Crystal record: CsKPt3Se4 (Fmm2)

CsKPt3Se4 was modelled from Rb2Pt3Se4 (Fmmm; itself a constructed crystal) by replacing Rb by K, then replacing 50% of the K by Cs in an ordered pattern.

The geometry is from HSE06 (our DFT code, 420 eV cutoff) under symmetry constraints. Values from r2SCAN (our DFT code) and the machine-learned potential SevenNet-l3i5 follow a separate relaxation.

Computing times, on virtual CPUs of a shared AMD EPYC server
Method | k-points | One run
HSE06 (our DFT code) | 5×5×5 | 81 s on 6 CPUs
r2SCAN (our DFT code) | 5×5×5 | 1.9 min on 1 CPU
revTPSS (VASP) | 5×5×5 | not given
r2SCAN0 (VASP) | 3×3×3 | not given
SevenNet-l3i5 | n/a | under 1 s on 1 CPU
One run is the wall time to compute the 9-atom cell from scratch, at fixed geometry with those k-points, plus any analysis of its bands, orbitals and charges, which differs between methods. Semilocal runs correct the energies, forces and stresses of r2SCAN0 (VASP) for a coarse k-mesh, and a single run's time leaves them out.

Spin-orbit coupling is left out of the properties listed below, though the crystal holds Pt.

Property | Method and value
Band gap (eV) | HSE06 gives 2.16, r2SCAN gives 1.37
Formation energy (eV/atom) | HSE06 gives −0.871, r2SCAN gives −0.802, SevenNet-l3i5 gives −0.703
Volume per atom (Å³) | HSE06 gives 30.10, r2SCAN gives 28.74, SevenNet-l3i5 gives 30.94
Bulk modulus (GPa) | SevenNet-l3i5 gives 16
Harmonic-mean electron mass (m_e) | r2SCAN gives 0.754
Harmonic-mean hole mass (m_e) | r2SCAN gives 0.85

In HSE06 the gap is indirect. r2SCAN0 typically makes a semiconductor's gap 0.7 eV too wide. The hybrid r2SCAN0 in the program VASP disagrees on the band gap, giving 2.97 eV.

At 0 K, HSE06 finds no imaginary vibration at the zone centre.

The crystal is orthorhombic (Fmm2). Its primitive cell in POSCAR format:
CsKPt3Se4
1.0
0 5.6497 7.2339
3.3142 0 7.2339
3.3142 5.6497 0
Se Cs K Pt
4 1 1 3
Direct
0.2829 0.9458 0.0542
0.7303 0.0643 0.9357
0.9458 0.2829 0.7171
0.0643 0.7303 0.2697
0.343 0.343 0.657
0.6164 0.6164 0.3836
0.0062 0.0062 0.9938
0.0055 0.0055 0.4945
0.5055 0.5055 0.9945